Relaxed surfaces of RuP (P-1)

Miller indices refer to the conventional cell with roughly a = 6.4 Å, b = 6.9 Å, c = 8.4 Å, alpha = 110.2°, beta = 101.2°, gamma = 103.2°. A slab's termination, or an adsorbate's site, needn't be the most stable one. Unless it was free, the lattice is the bulk crystal's, which may come from another functional.

A (-111) slab with H added as an adsorbate (1 H, 24 P and 24 Ru atoms), relaxed in RPBE with the first 24 atoms held:
49
Lattice="8.3319 0 0 -0.0721 9.6414 0 0 0 21.8109" pbc="T T F"
P 1.324 5.597 6.135
P 1.331 2.42 6.166
P 1.311 8.83 6.2
P 5.021 5.603 6.494
P 5.008 2.403 6.568
Ru 3.104 4.033 6.656
Ru 3.075 7.159 6.693
P 4.937 8.848 6.714
Ru 3.068 0.862 6.792
Ru 7.396 2.426 6.911
Ru 7.406 5.59 6.881
Ru 7.299 8.84 6.984
Ru 5.421 0.939 8.428
Ru 5.382 4.051 8.354
Ru 5.386 7.053 8.365
P 7.887 0.825 8.537
Ru 1.403 2.536 8.524
P 7.817 4.019 8.526
Ru 1.398 5.587 8.523
P 7.806 7.195 8.518
Ru 1.361 8.732 8.518
P 3.149 4.043 9.033
P 3.13 7.189 9.048
P 3.114 0.829 9.152
P 5.128 8.811 10.152
P 5.118 2.454 10.258
P 5.123 5.6 10.271
P 0.436 5.624 10.743
Ru 6.907 0.9 10.779
P 0.437 2.442 10.788
Ru 6.88 4.049 10.794
Ru 6.868 7.115 10.798
P 0.35 8.822 10.767
Ru 2.9 5.601 10.936
Ru 2.803 8.673 10.915
Ru 2.844 2.617 10.97
Ru 0.966 0.8 12.315
Ru 0.863 4.154 12.481
Ru 0.866 7.119 12.457
Ru 5.176 8.82 12.508
P 3.308 0.791 12.576
Ru 5.179 2.444 12.602
Ru 5.168 5.6 12.655
P 3.254 7.226 12.747
P 3.248 4.053 12.816
P 6.951 0.814 13.1
P 6.899 7.259 13.147
P 6.92 4.011 13.175
H 0.789 5.651 13.515

A (-111) slab with H added as an adsorbate (1 H, 24 P and 24 Ru atoms), relaxed in RPBE with the first 24 atoms held:
49
Lattice="8.3319 0 0 -0.0721 9.6414 0 0 0 21.8109" pbc="T T F"
P 1.324 5.597 6.135
P 1.331 2.42 6.166
P 1.311 8.83 6.2
P 5.021 5.603 6.494
P 5.008 2.403 6.568
Ru 3.104 4.033 6.656
Ru 3.075 7.159 6.693
P 4.937 8.848 6.714
Ru 3.068 0.862 6.792
Ru 7.396 2.426 6.911
Ru 7.406 5.59 6.881
Ru 7.299 8.84 6.984
Ru 5.421 0.939 8.428
Ru 5.382 4.051 8.354
Ru 5.386 7.053 8.365
P 7.887 0.825 8.537
Ru 1.403 2.536 8.524
P 7.817 4.019 8.526
Ru 1.398 5.587 8.523
P 7.806 7.195 8.518
Ru 1.361 8.732 8.518
P 3.149 4.043 9.033
P 3.13 7.189 9.048
P 3.114 0.829 9.152
P 5.11 2.46 10.185
P 5.148 8.827 10.166
P 5.11 5.587 10.283
Ru 6.9 0.984 10.789
P 0.471 2.449 10.782
Ru 6.861 4.001 10.79
P 0.426 5.622 10.803
Ru 6.808 7.123 10.82
P 0.357 8.831 10.773
Ru 2.83 8.705 10.875
Ru 2.902 2.581 10.959
Ru 2.871 5.592 10.959
Ru 0.967 0.814 12.33
Ru 0.862 4.027 12.433
Ru 0.838 7.232 12.388
Ru 5.177 8.932 12.508
P 3.302 0.784 12.643
Ru 5.158 5.497 12.645
P 3.249 7.243 12.717
Ru 5.174 2.447 12.765
P 3.229 4.041 12.838
P 6.992 0.829 13.117
P 6.868 7.246 13.146
P 6.955 4.033 13.184
H 4.94 2.38 14.355

A (-111) slab (24 P and 24 Ru atoms), relaxed in RPBE with the first 24 atoms held:
48
Lattice="8.3319 0 0 -0.0721 9.6414 0 0 0 21.8109" pbc="T T F"
P 1.324 5.597 6.135
P 1.331 2.42 6.166
P 1.311 8.83 6.2
P 5.021 5.603 6.494
P 5.008 2.403 6.568
Ru 3.104 4.033 6.656
Ru 3.075 7.159 6.693
P 4.937 8.848 6.714
Ru 3.068 0.862 6.792
Ru 7.396 2.426 6.911
Ru 7.406 5.59 6.881
Ru 7.299 8.84 6.984
Ru 5.421 0.939 8.428
Ru 5.382 4.051 8.354
Ru 5.386 7.053 8.365
P 7.887 0.825 8.537
Ru 1.403 2.536 8.524
P 7.817 4.019 8.526
Ru 1.398 5.587 8.523
P 7.806 7.195 8.518
Ru 1.361 8.732 8.518
P 3.149 4.043 9.033
P 3.13 7.189 9.048
P 3.114 0.829 9.152
P 5.147 8.812 10.16
P 5.131 2.453 10.265
P 5.11 5.597 10.28
Ru 6.898 0.913 10.795
P 0.455 2.445 10.796
Ru 6.863 4.054 10.784
P 0.444 5.623 10.786
Ru 6.858 7.101 10.787
P 0.372 8.815 10.776
Ru 2.875 2.587 10.947
Ru 2.84 8.699 10.886
Ru 2.877 5.594 10.958
Ru 0.964 0.798 12.326
Ru 0.857 4.052 12.428
Ru 0.867 7.215 12.4
Ru 5.195 8.774 12.518
P 3.325 0.792 12.595
Ru 5.187 2.489 12.62
Ru 5.156 5.604 12.657
P 3.255 7.238 12.746
P 3.241 4.039 12.818
P 6.949 0.81 13.11
P 6.931 7.219 13.143
P 6.94 4.045 13.174

A (11-1) slab with H added as an adsorbate (1 H, 24 P and 24 Ru atoms), relaxed in RPBE with the first 24 atoms held:
49
Lattice="8.8739 0 0 3.4029 9.0212 0 0 0 21.8637" pbc="T T F"
P 4.167 0.902 6.173
P 5.305 3.938 6.192
P 6.515 6.912 6.205
P 11.896 8.27 6.506
P 9.659 2.219 6.594
P 10.834 5.214 6.73
Ru 4.288 6.138 6.709
Ru 5.37 8.982 6.687
Ru 3.145 2.998 6.815
Ru 6.279 0.112 6.897
Ru 7.43 3.086 6.928
Ru 8.643 6.062 7.012
Ru 8.711 0.83 8.371
Ru 11.047 7.054 8.391
Ru 4.067 0.801 8.528
P 6.399 1.767 8.524
Ru 9.816 3.729 8.454
Ru 5.298 4.086 8.526
P 7.616 4.717 8.571
Ru 6.424 6.933 8.587
P 8.758 7.78 8.555
P 1.92 0.007 9.058
P 4.212 6.124 9.08
P 3.125 3.012 9.174
P 10.629 5.317 10.183
P 9.558 2.203 10.28
P 11.811 8.329 10.3
P 5.016 0.554 10.811
Ru 7.335 1.427 10.778
P 6.135 3.606 10.777
Ru 8.419 4.254 10.825
P 7.356 6.55 10.788
Ru 3.952 4.617 10.942
Ru 9.661 7.511 10.851
Ru 2.727 1.232 11.006
Ru 5.019 7.507 10.962
Ru 5.109 2.286 12.342
Ru 6.338 5.339 12.483
Ru 10.561 5.271 12.544
Ru 7.428 8.095 12.522
Ru 9.483 2.22 12.642
P 2.927 3.108 12.621
Ru 11.795 8.404 12.665
P 4.075 6.138 12.765
P 1.848 0.042 12.862
P 7.246 1.438 13.15
P 8.427 4.356 13.17
P 9.615 7.418 13.194
H 6.969 6.679 13.548

A (11-1) slab with H added as an adsorbate (1 H, 24 P and 24 Ru atoms), relaxed in RPBE with the first 24 atoms held:
49
Lattice="8.8739 0 0 3.4029 9.0212 0 0 0 21.8637" pbc="T T F"
P 4.167 0.902 6.173
P 5.305 3.938 6.192
P 6.515 6.912 6.205
P 11.896 8.27 6.506
P 9.659 2.219 6.594
P 10.834 5.214 6.73
Ru 4.288 6.138 6.709
Ru 5.37 8.982 6.687
Ru 3.145 2.998 6.815
Ru 6.279 0.112 6.897
Ru 7.43 3.086 6.928
Ru 8.643 6.062 7.012
Ru 8.711 0.83 8.371
Ru 11.047 7.054 8.391
Ru 4.067 0.801 8.528
P 6.399 1.767 8.524
Ru 9.816 3.729 8.454
Ru 5.298 4.086 8.526
P 7.616 4.717 8.571
Ru 6.424 6.933 8.587
P 8.758 7.78 8.555
P 1.92 0.007 9.058
P 4.212 6.124 9.08
P 3.125 3.012 9.174
P 9.558 2.195 10.209
P 10.608 5.308 10.194
P 11.829 8.332 10.306
P 5.001 0.549 10.833
Ru 7.346 1.428 10.791
P 6.124 3.606 10.772
Ru 8.429 4.198 10.824
P 7.35 6.559 10.843
Ru 3.908 4.567 10.878
Ru 9.71 7.495 10.872
Ru 2.692 1.285 11.01
Ru 5.057 7.546 10.988
Ru 5.116 2.282 12.363
Ru 6.276 5.242 12.405
Ru 10.557 5.18 12.542
Ru 7.5 8.205 12.476
P 2.946 3.12 12.683
P 4.047 6.12 12.724
Ru 11.813 8.465 12.661
Ru 9.48 2.244 12.8
P 1.874 0.038 12.885
P 7.229 1.446 13.174
P 8.381 4.399 13.166
P 9.639 7.388 13.205
H 0.859 2.225 14.387

A (11-1) slab (24 P and 24 Ru atoms), relaxed in RPBE with the first 24 atoms held:
48
Lattice="8.8739 0 0 3.4029 9.0212 0 0 0 21.8637" pbc="T T F"
P 4.167 0.902 6.173
P 5.305 3.938 6.192
P 6.515 6.912 6.205
P 11.896 8.27 6.506
P 9.659 2.219 6.594
P 10.834 5.214 6.73
Ru 4.288 6.138 6.709
Ru 5.37 8.982 6.687
Ru 3.145 2.998 6.815
Ru 6.279 0.112 6.897
Ru 7.43 3.086 6.928
Ru 8.643 6.062 7.012
Ru 8.711 0.83 8.371
Ru 11.047 7.054 8.391
Ru 4.067 0.801 8.528
P 6.399 1.767 8.524
Ru 9.816 3.729 8.454
Ru 5.298 4.086 8.526
P 7.616 4.717 8.571
Ru 6.424 6.933 8.587
P 8.758 7.78 8.555
P 1.92 0.007 9.058
P 4.212 6.124 9.08
P 3.125 3.012 9.174
P 10.614 5.32 10.188
P 9.541 2.209 10.285
P 11.823 8.329 10.307
P 4.993 0.55 10.818
Ru 7.329 1.419 10.774
P 6.121 3.616 10.787
Ru 8.429 4.236 10.825
P 7.345 6.565 10.841
Ru 9.688 7.52 10.846
Ru 3.92 4.594 10.9
Ru 2.704 1.275 10.981
Ru 5.037 7.519 10.994
Ru 5.108 2.273 12.355
Ru 6.296 5.251 12.425
Ru 10.573 5.271 12.545
Ru 7.474 8.215 12.47
Ru 9.47 2.228 12.658
P 2.921 3.116 12.652
Ru 11.786 8.402 12.675
P 4.067 6.118 12.752
P 1.854 0.065 12.863
P 7.237 1.437 13.157
P 8.41 4.392 13.165
P 9.592 7.413 13.191
